Relaxed surfaces of ZrSc5N4 (Cm)

Miller indices refer to the conventional cell with roughly a = 5.6 Å, b = 9.7 Å, c = 5.6 Å, beta = 109.5°. A slab's termination, or an adsorbate's site, needn't be the most stable one. Unless it was free, the lattice is the bulk crystal's, which may come from another functional.

A (131) slab (20 N, 25 Sc and 5 Zr atoms), relaxed in r2SCAN with the first 10 atoms held:
50
Lattice="7.1922 0 0 2.9044 8.6467 0 0 0 24.2502" pbc="T T F"
Sc 3.612 3.684 12.045
Sc 5.138 0.77 12.148
N 5.769 2.884 12.127
N 8.639 4.33 12.132
N 4.333 5.768 12.12
Zr 2.21 6.422 12.075
Sc 4.958 7.874 12.121
N 2.906 8.643 12.123
Sc 7.885 2.221 12.175
Sc 6.467 4.966 12.205
N 2.897 1.454 7.622
Sc 0.771 2.267 7.566
N 5.816 2.918 7.61
N 8.604 4.335 7.57
Zr 6.56 4.962 7.554
N 7.22 7.148 7.617
Sc 4.997 0.785 7.663
Sc 3.593 3.527 7.69
Sc 9.241 6.418 7.667
Sc 5.193 7.974 7.673
N 5.055 0.731 9.832
Zr 2.912 1.387 9.831
N 3.62 3.606 9.842
N 9.362 6.479 9.836
Sc 7.22 7.296 9.813
N 5.055 7.922 9.845
Sc 5.673 2.83 9.871
Sc 1.558 4.361 9.908
Sc 4.288 5.812 9.889
Sc 2.883 8.565 9.923
Sc 7.195 0.091 14.329
Sc 8.537 4.282 14.348
N 5.028 0.711 14.413
Sc 2.867 1.368 14.434
N 0.755 2.168 14.407
Zr 5.801 2.834 14.376
N 6.484 5.051 14.397
Sc 4.418 5.798 14.39
Sc 7.184 7.251 14.41
N 5.05 7.918 14.433
Sc 6.487 5.117 16.539
Sc 4.908 0.66 16.571
N 2.878 1.457 16.634
Sc 0.879 2.244 16.602
N 1.491 4.322 16.636
N 7.194 7.198 16.622
Zr 5.091 7.853 16.564
Sc 3.546 3.678 16.69
N 4.284 5.771 16.654
Sc 9.319 6.354 16.688

A (10-1) slab (20 N, 25 Sc and 5 Zr atoms), relaxed in r2SCAN with the first 10 atoms held:
50
Lattice="6.4349 0 0 0 9.6313 0 0 0 24.2813" pbc="T T F"
Zr 3.142 0 12.092
N 1.601 1.6 12.146
Sc 0.049 3.27 12.061
N 1.601 4.816 12.139
N 4.831 4.816 12.146
Sc 0.049 6.362 12.061
N 1.601 8.031 12.146
Sc 0.066 0 12.188
Sc 3.172 3.283 12.221
Sc 3.172 6.348 12.221
Sc 3.32 3.305 7.533
Sc 3.32 6.326 7.533
Zr 6.278 0 7.626
N 4.832 1.594 7.605
N 1.684 4.816 7.608
N 4.844 4.816 7.599
N 4.832 8.038 7.605
Sc 3.271 0 7.709
Sc 6.418 3.286 7.696
Sc 6.418 6.345 7.696
N 3.21 0 9.844
N 6.416 0 9.825
Sc 4.858 1.564 9.812
N 0.004 3.213 9.845
Zr 1.559 4.816 9.837
N 0.004 6.418 9.845
Sc 4.858 8.067 9.812
Sc 1.556 1.54 9.933
Sc 4.912 4.816 9.938
Sc 1.556 8.092 9.933
Sc 1.671 1.554 14.346
Zr 4.742 4.816 14.344
Sc 1.671 8.077 14.346
N 3.213 0 14.438
Sc 1.663 4.816 14.448
N 0.009 0 14.469
Sc 4.772 1.555 14.465
N 3.194 3.209 14.451
N 3.194 6.422 14.451
Sc 4.772 8.077 14.465
Sc 3.325 0 16.648
Zr 6.327 0 16.573
Sc 3.244 3.277 16.597
Sc 3.244 6.354 16.597
N 4.85 1.591 16.676
Sc 6.356 3.32 16.725
N 1.545 4.816 16.676
N 4.799 4.816 16.69
Sc 6.356 6.312 16.725
N 4.85 8.041 16.676

A (010) slab (12 N, 15 Sc and 3 Zr atoms), relaxed in r2SCAN:
30
Lattice="5.5761 0 0 -1.8737 5.2631 0 0 0 27.8322" pbc="T T F"
Sc 3.857 1.199 7.604
Sc -0.167 4.064 7.603
N 0.011 0.021 7.695
N -0.937 2.631 8.997
N 0.912 5.261 9.027
Zr 0.874 1.282 9.125
Sc 2.819 3.974 9.097
Sc 3.761 1.234 10.654
Sc -0.049 4.04 10.668
N 3.703 5.257 10.722
N 0.918 5.254 12.306
Sc 0.967 1.235 12.38
Sc 2.747 4.042 12.37
N -0.001 0.002 13.916
Zr 3.631 1.291 13.916
N 1.865 2.64 13.916
Sc 0.074 3.984 13.916
Sc 0.967 1.235 15.452
Sc 2.747 4.042 15.462
N 0.918 5.254 15.526
N 3.703 5.257 17.111
Sc 3.761 1.234 17.179
Sc -0.049 4.04 17.164
Zr 0.874 1.282 18.707
Sc 2.819 3.974 18.736
N -0.937 2.631 18.836
N 0.912 5.261 18.806
N 0.011 0.021 20.138
Sc 3.857 1.199 20.229
Sc -0.167 4.064 20.229

A (001) slab (12 N, 15 Sc and 3 Zr atoms), relaxed in r2SCAN with the first 10 atoms held:
30
Lattice="5.5645 0 0 -2.7706 4.8257 0 0 0 29.4477" pbc="T T F"
Sc 0.033 0.058 12.763
Sc 2.711 1.598 12.822
Sc 0.035 3.147 12.822
N 4.638 1.595 14.043
N 1.853 3.201 14.047
N -0.927 4.816 14.043
Zr 0.881 1.522 15.334
Sc 3.666 3.272 15.285
Sc 1.013 4.808 15.285
N 2.787 4.814 16.685
Sc 0.924 1.597 7.518
Sc 3.704 0.016 7.582
Sc -1.83 3.22 7.582
N 2.785 1.614 8.786
N 0.013 3.219 8.786
N 2.792 4.822 8.779
Sc 1.813 0.07 10.036
Sc -0.843 1.607 10.036
Zr 1.822 3.147 10.038
N 0.931 1.607 11.429
Sc 1.882 3.251 18.011
Sc 4.653 1.513 18.124
Sc -1.005 4.789 18.124
N 0.926 1.599 19.241
N 3.653 3.184 19.267
N 0.942 4.753 19.267
Sc 2.708 1.625 20.595
Sc 0.061 3.158 20.595
Zr 2.705 4.672 20.712
N 1.828 3.157 21.613

A (130) slab (16 N, 20 Sc and 4 Zr atoms), relaxed in r2SCAN with the first 16 atoms held:
40
Lattice="5.5867 0 0 2.8053 9.2347 0 0 0 25.316" pbc="T T F"
Zr 2.799 5.947 10.874
Sc 3.646 8.903 10.863
Sc 1.776 2.822 10.987
N 5.582 1.677 11.608
N 6.522 4.756 11.602
N 7.452 7.828 11.6
Sc 5.69 6.682 12.236
Sc 3.82 0.587 12.337
Sc 4.661 3.56 12.332
N 2.795 2.502 12.979
Zr 0.929 1.465 13.613
Sc 1.776 4.421 13.602
Sc 2.711 7.575 13.726
N 4.652 0.274 14.341
N 5.582 3.346 14.339
N 6.517 6.429 14.347
N 3.434 2.342 7.833
Zr 1.811 1.279 8.08
Sc 2.651 4.161 8.159
Sc 3.622 7.345 8.304
N 0.94 3.059 8.9
N 1.878 6.176 8.928
N 2.799 9.189 8.913
Sc 4.751 1.92 9.396
Sc 6.542 8.051 9.532
Sc 5.699 5.062 9.58
N 4.662 7.004 10.199
Sc 3.79 2.209 14.964
Sc 4.733 5.347 15.02
Sc 5.593 8.317 15.034
N 3.73 7.266 15.727
Sc 8.32 9.204 16.341
Sc 6.38 3.092 16.43
Zr 7.392 6.2 16.418
N 5.538 5.027 17.037
N 6.498 8.112 17.033
N 4.583 1.993 17.051
Sc 4.701 6.952 17.601
Sc 3.047 0.754 17.746
Sc 3.9 3.882 17.743

A (041) slab (20 N, 25 Sc and 5 Zr atoms), relaxed in r2SCAN with the first 18 atoms held:
50
Lattice="5.5761 0 0 -0.9594 11.5755 0 0 0 25.667" pbc="T T F"
Sc 2.795 11.335 11
N 0.916 4.116 11.144
Sc 3.769 8.404 11.345
Sc 4.669 5.273 11.598
N 1.825 9.571 11.879
Sc -0.047 2.312 12.153
Zr -0.115 10.742 12.415
N 3.704 3.445 12.612
Sc 0.867 7.815 12.776
N 4.648 0.394 12.976
Sc 1.881 4.545 13.19
N 4.618 8.902 13.333
Sc 2.855 1.615 13.535
Sc 2.795 10.059 13.788
N 0.91 2.782 14.069
Sc 3.655 7.098 14.343
Zr 4.546 3.953 14.604
N 1.83 8.231 14.801
N 4.285 11.573 7.721
Sc 2.576 4.167 7.838
Zr 3.58 1.051 7.936
N 0.916 5.297 8.413
Sc 3.622 9.851 8.464
N 1.85 2.414 8.662
Sc 4.799 6.51 8.816
N 1.839 10.964 8.994
Sc 0.018 3.555 9.167
Sc 0.931 0.482 9.279
N 3.683 4.797 9.601
Sc 0.887 9.129 9.964
Zr 1.798 5.922 10.217
N 4.618 10.235 10.385
Sc 2.738 2.991 10.617
N 0.016 7.166 10.72
Sc -0.07 1 14.937
N 2.734 5.204 15.216
Sc 0.001 9.344 15.309
N 3.68 2.081 15.571
Sc 0.937 6.424 15.729
Sc 1.843 3.234 15.974
N 4.628 7.536 16.329
Sc 2.712 0.307 16.519
Zr 2.693 8.818 16.782
N 0.889 1.376 16.953
Sc 3.494 5.842 17.117
N 0.857 9.966 17.292
Sc 4.763 2.536 17.419
N 1.828 7.084 17.562
Sc -0.746 11.187 17.888
Sc 0.111 8.142 18.088

A (20-1) slab (16 N, 20 Sc and 4 Zr atoms), relaxed in r2SCAN with the first 16 atoms held:
40
Lattice="7.1922 0 0 -0.7433 7.1536 0 0 0 25.3464" pbc="T T F"
Sc 1.525 3.027 10.875
Sc 3.595 5.324 10.875
Sc 6.499 0.625 10.997
N 1.423 0.872 11.615
N 3.578 3.258 11.609
N 5.729 5.648 11.615
Zr 0.66 5.889 12.224
Sc 3.581 1.192 12.353
Sc 5.633 3.469 12.353
N 5.745 1.305 12.994
Sc 0.725 1.428 13.622
Sc 5.104 6.285 13.622
Sc 2.886 3.882 13.744
N 2.859 1.752 14.361
N 5.002 4.129 14.361
N -0.036 6.516 14.355
N 5.309 1.697 7.778
Sc 0.072 1.963 8.12
Sc 4.504 6.879 8.12
Sc 2.149 4.546 8.327
N 2.153 2.43 8.899
N 4.255 4.761 8.899
N -0.711 7.125 8.939
Zr 4.278 2.627 9.252
Sc 2.057 0.236 9.603
Sc 6.427 5.083 9.603
N 1.423 5.201 10.184
Zr 5.004 1.972 15.003
Sc -0.033 4.435 15.04
Sc 2.034 6.728 15.04
N 2.138 4.557 15.786
Sc 2.208 2.361 16.388
Sc 4.328 4.714 16.388
Sc -0.663 7.081 16.48
N 2.154 0.178 17.062
N 4.298 2.609 17.087
N 6.494 4.993 17.062
Zr 1.404 5.218 17.618
Sc 4.118 0.597 17.76
Sc 6.281 2.996 17.76

A (31-2) slab (24 N, 30 Sc and 6 Zr atoms), relaxed in r2SCAN with the first 23 atoms held:
60
Lattice="7.1922 0 0 2.1266 11.3863 0 0 0 25.0811" pbc="T T F"
Sc 2.128 9.204 10.678
N 2.15 2.32 11.037
Sc 2.177 4.536 10.952
Sc 2.054 0.027 11.227
N 4.293 9.158 11.327
Sc 4.395 6.897 11.413
N 4.293 4.627 11.61
Zr 4.273 2.406 11.686
Sc 6.465 9.126 11.967
N 6.448 6.944 12.18
Sc 6.451 4.76 12.404
Sc 6.499 0.092 12.677
N 8.599 9.262 12.762
Sc 1.311 6.969 12.953
Sc 1.525 2.453 13.138
N 1.423 4.714 13.053
N 1.423 0.183 13.336
Zr 3.53 9.348 13.412
Sc 3.595 4.682 13.692
N 3.578 2.5 13.906
Sc 3.581 0.316 14.13
Sc 5.755 7.035 14.403
N 5.729 4.818 14.488
Sc 5.897 1.937 7.545
N 8.194 11.184 7.685
Sc 8.024 8.92 7.825
Sc 0.887 4.486 7.952
N 8.15 6.732 8.008
N 0.735 2.117 8.184
Zr 2.893 11.339 8.375
Sc 2.968 6.586 8.535
N 2.821 4.46 8.771
Sc 2.821 2.294 8.981
Sc 4.959 8.968 9.305
N 4.958 6.776 9.367
N 5.025 2.201 9.461
Sc 4.913 4.473 9.481
Sc 7.244 11.32 9.628
Zr 7.076 6.822 9.843
N 7.13 9.06 9.752
Sc 7.186 2.227 10.272
N 7.193 0.014 10.45
Sc 5.65 2.536 14.643
N 5.768 0.252 14.883
Sc 8.014 9.375 14.929
Zr 7.866 4.919 15.209
N 7.884 7.137 15.207
Sc 0.786 0.244 15.471
N 2.924 9.446 15.595
Sc 2.897 7.336 15.813
Sc 2.925 2.532 16.058
N 2.951 0.355 16.197
Sc 4.891 9.484 16.366
Sc 4.939 4.957 16.474
N 4.953 7.249 16.467
Zr 4.983 0.462 16.806
N 4.973 2.677 16.773
Sc 6.916 7.121 17.162
N 6.858 5.041 17.253
Sc 6.908 3.035 17.57

A (110) slab (12 N, 15 Sc and 3 Zr atoms), relaxed in r2SCAN with the first 10 atoms held:
30
Lattice="5.5645 0 0 -0.9388 5.5073 0 0 0 28.0379" pbc="T T F"
Sc 4.592 1.722 12.112
N 2.782 0.479 12.425
Sc -0.096 4.798 12.782
N 3.694 3.461 13.2
Sc 1.914 2.119 13.601
N -0.013 0.951 13.957
Zr 2.806 5.203 14.268
Sc 4.59 2.575 15.081
N 2.773 1.421 15.493
Sc 0.96 0.259 15.926
Sc 1.618 0.466 7.544
N 4.597 4.741 7.968
Sc 2.797 3.489 8.127
N 1.006 2.055 8.652
Sc 4.652 0.776 9.034
N 1.803 5.066 9.219
Zr 0.025 3.786 9.553
Sc 1.81 1.164 10.503
N 5.547 0.016 10.892
Sc 2.816 4.348 11.325
Sc 1.806 3.142 16.719
N -0.006 1.905 17.013
Sc 3.599 0.712 17.398
N 0.879 4.864 17.824
Sc 4.646 3.56 18.149
N 2.754 2.443 18.653
Zr 0.935 1.153 18.88
Sc 1.613 4.048 19.677
N -0.045 2.763 19.918
Sc 3.85 1.744 20.405

A (021) slab (12 N, 15 Sc and 3 Zr atoms), relaxed in r2SCAN with the first 10 atoms held:
30
Lattice="5.5761 0 0 0.9143 7.1338 0 0 0 25.0873" pbc="T T F"
Sc 3.754 5.198 11.053
N 2.784 3.25 11.348
Sc 1.827 1.303 11.662
Zr 0.844 4.2 12.217
N 5.578 2.167 12.527
Sc 4.615 0.14 12.934
N 4.648 5.196 13.129
Sc 3.754 3.129 13.314
N 2.79 1.077 13.718
Sc 2.855 6.186 14.034
Sc 5.427 1.273 7.631
N 5.409 6.607 7.973
Sc 4.629 4.648 8.179
Zr 2.682 0.286 8.715
N 2.859 5.428 9.033
Sc 1.877 3.373 9.347
N 0.891 1.286 9.524
Sc 0.982 6.332 9.775
N 5.597 4.348 10.112
Sc 4.718 2.335 10.479
Sc 0.95 1.937 14.581
N 6.48 7.117 14.936
Sc 5.502 5.191 15.243
Zr 3.594 0.958 15.829
N 3.646 6.094 16.043
Sc 2.829 4.015 16.377
N 1.839 1.952 16.635
Sc 1.842 6.884 16.85
N 1.095 4.829 17.073
Sc 5.95 2.994 17.577

A (041) slab (40 N, 50 Sc and 10 Zr atoms), relaxed in r2SCAN with the first 38 atoms held:
100
Lattice="5.5761 0 0 -1.9188 23.1511 0 0 0 25.9478" pbc="T T F"
Sc 2.795 11.335 11
Sc 1.835 22.91 11
N 0.916 4.116 11.144
N -0.044 15.692 11.144
Sc 3.769 8.404 11.345
Sc 2.81 19.98 11.345
Sc 4.669 5.273 11.598
Sc 3.709 16.849 11.598
N 1.825 9.571 11.879
N 0.865 21.147 11.879
Sc -0.047 2.312 12.153
Sc -1.006 13.887 12.153
Zr -0.115 10.742 12.415
Zr -1.075 22.318 12.415
N 3.704 3.445 12.612
N 2.744 15.02 12.612
Sc 0.867 7.815 12.776
Sc -0.092 19.39 12.776
N 4.648 0.394 12.976
N 3.689 11.97 12.976
Sc 1.881 4.545 13.19
Sc 0.921 16.121 13.19
N 4.618 8.902 13.333
N 3.659 20.478 13.333
Sc 2.855 1.615 13.535
Sc 1.895 13.19 13.535
Sc 2.795 10.059 13.788
Sc 1.835 21.635 13.788
N 0.91 2.782 14.069
N -0.049 14.357 14.069
Sc 3.655 7.098 14.343
Sc 2.696 18.673 14.343
Zr 4.546 3.953 14.604
Zr 3.587 15.528 14.604
N 1.83 8.231 14.801
N 0.871 19.806 14.801
Sc -0.047 1.025 14.965
Sc -1.006 12.601 14.965
N 3.326 23.147 7.719
Sc 2.575 4.169 7.838
Sc 1.631 15.774 7.834
Zr 3.581 1.052 7.939
Zr 2.495 12.691 8.053
N 0.915 5.297 8.413
N -0.024 16.866 8.403
Sc 3.604 9.791 8.525
Sc 2.66 21.426 8.465
N 1.851 2.415 8.662
N 0.948 13.929 8.659
Sc 4.802 6.516 8.813
Sc 3.851 18.073 8.812
N 1.827 10.949 8.954
N 0.881 22.54 8.993
Sc 0.016 3.556 9.165
Sc -0.94 15.114 9.158
Sc 0.932 0.481 9.279
Sc -0.04 12.045 9.422
N 3.683 4.802 9.599
N 2.731 16.373 9.6
Sc 0.894 9.118 9.961
Sc -0.071 20.701 9.967
Zr 1.797 5.92 10.218
Zr 0.842 17.485 10.22
N 4.616 10.225 10.373
N 3.66 21.811 10.386
Sc 2.738 2.991 10.617
Sc 1.78 14.578 10.644
N 0.013 7.161 10.725
N -0.942 18.741 10.719
N 2.73 5.204 15.21
N 1.782 16.778 15.224
Sc -0.009 9.359 15.336
Sc -0.953 20.924 15.31
N 3.686 2.086 15.576
N 2.744 13.682 15.551
Sc 0.932 6.412 15.723
Sc -0.018 18 15.738
Sc 1.85 3.239 15.978
Sc 0.902 14.795 15.98
N 4.627 7.527 16.331
N 3.673 19.125 16.328
Sc 2.724 0.314 16.528
Sc 1.805 11.897 16.704
Zr 2.678 8.791 16.778
Zr 1.736 20.402 16.782
N -0.037 13 16.911
N 0.899 1.385 16.967
Sc 3.498 5.825 17.113
Sc 2.548 17.438 17.109
N 0.89 9.91 17.299
N -0.098 21.549 17.296
Sc 4.767 2.55 17.43
N 1.832 7.068 17.548
Sc 3.788 14.037 17.521
N 0.875 18.668 17.566
Sc -1.697 22.771 17.899
Sc -0.845 11.253 17.975
Sc 0.105 8.139 18.092
Sc -0.845 19.727 18.089
N 3.091 12.344 18.201
